Relaxed point defects in MgBi2Te4 (C2/m)

Each is one defect in a periodic cell, named by the atoms that it adds and removes. Nearby atoms may have rearranged, and its site needn't be the most stable one. Unless it was free, the lattice is the bulk crystal's, which may come from another functional.

One Mg vacancy (Bi30Mg14Te60), relaxed in r2SCAN+rVV10:
104
Lattice="7.1742 10.8561 0.0069 0 -21.7122 0 5.7271 0 -22.3669" pbc="T T T"
Te 7.565 -17.328 -21.35
Te 7.578 -12.981 -21.345
Te 7.576 -8.65 -21.349
Te 7.565 -4.314 -21.33
Te 7.55 0.05 -21.349
Bi 9.453 -2.122 -20.458
Bi 9.467 2.206 -20.457
Bi 9.47 -15.154 -20.446
Bi 9.496 -10.809 -20.436
Bi 9.478 -6.49 -20.443
Te 11.777 -4.3 -19.511
Te 11.78 0.039 -19.515
Te 11.779 4.38 -19.503
Te 11.77 8.738 -19.455
Te 11.75 -8.655 -19.418
Mg 6.408 -12.99 -18.557
Mg 6.401 -8.648 -18.552
Mg 6.387 -17.34 -18.535
Mg 6.391 -4.295 -18.535
Mg 6.36 0.049 -18.462
Te 8.249 -15.166 -17.702
Te 8.253 -10.814 -17.702
Te 8.254 -6.472 -17.702
Te 8.245 -2.115 -17.703
Te 8.257 2.212 -17.703
Bi 10.557 -4.287 -16.79
Bi 10.563 0.029 -16.766
Bi 10.548 4.362 -16.771
Bi 10.528 8.717 -16.697
Bi 10.453 -8.649 -16.639
Te 5.282 -12.992 -15.868
Te 5.272 -8.649 -15.863
Te 5.236 -17.317 -15.845
Te 5.258 -4.308 -15.845
Te 5.214 0.04 -15.743
Te 9.011 -0.062 -13.873
Te 8.991 4.308 -13.854
Te 8.969 -4.398 -13.837
Te 9.125 -13.022 -13.739
Te 9.101 -8.715 -13.676
Bi 7.02 -2.294 -13.263
Bi 6.936 -15.252 -13.153
Bi 7.107 -10.899 -13.217
Bi 6.997 -6.671 -13.177
Bi 7.032 2.155 -13.196
Te 4.904 -17.34 -12.058
Te 4.786 -13.12 -11.907
Te 4.842 -8.726 -11.899
Te 4.808 -4.306 -11.867
Te 4.548 0.389 -11.421
Mg 2.886 -15.304 -11.165
Mg 2.888 -10.919 -11.223
Mg 2.888 -6.579 -11.195
Mg 2.85 -2.161 -11.022
Te 8.061 -6.583 -10.457
Te 8.084 -2.222 -10.511
Te 8.125 2.107 -10.487
Te 7.94 -10.981 -10.404
Te 8.074 6.45 -10.446
Bi 5.937 4.234 -9.337
Bi 5.942 -13.073 -9.226
Bi 5.912 -8.78 -9.171
Bi 6.049 -4.568 -9.225
Te 3.903 1.868 -9.132
Bi 6.099 -0.318 -8.925
Te 3.901 -15.385 -8.523
Te 3.887 -10.927 -8.541
Te 3.921 -6.567 -8.524
Te 3.972 -2.305 -8.409
Te 7.598 -10.854 -6.506
Te 7.603 -6.491 -6.504
Te 7.643 -2.137 -6.503
Te 7.614 2.218 -6.511
Te 7.633 6.554 -6.509
Bi 2.326 -19.555 -5.681
Bi 2.392 -15.233 -5.64
Bi 2.35 -10.812 -5.604
Bi 2.345 -6.473 -5.609
Bi 2.35 -2.15 -5.593
Te 4.616 -12.999 -4.666
Te 4.633 -8.65 -4.656
Te 4.634 0.039 -4.655
Te 4.627 4.389 -4.664
Te 4.62 -4.299 -4.643
Mg 6.458 -10.85 -3.818
Mg 6.465 -6.462 -3.817
Mg 6.485 -2.133 -3.816
Mg 6.494 2.192 -3.816
Mg 6.495 6.552 -3.823
Te 1.165 -19.512 -3
Te 1.127 -15.159 -2.896
Te 1.119 -10.825 -2.868
Te 1.115 -6.479 -2.873
Te 1.115 -2.143 -2.838
Bi 3.416 -12.991 -1.906
Bi 3.424 -8.65 -1.898
Bi 3.415 -4.315 -1.891
Bi 3.429 0.017 -1.882
Bi 3.432 4.399 -1.894
Te 5.338 -10.816 -1.024
Te 5.345 -6.49 -1.019
Te 5.333 -2.142 -1.008
Te 5.329 2.214 -1.02
Te 5.332 6.553 -1.016
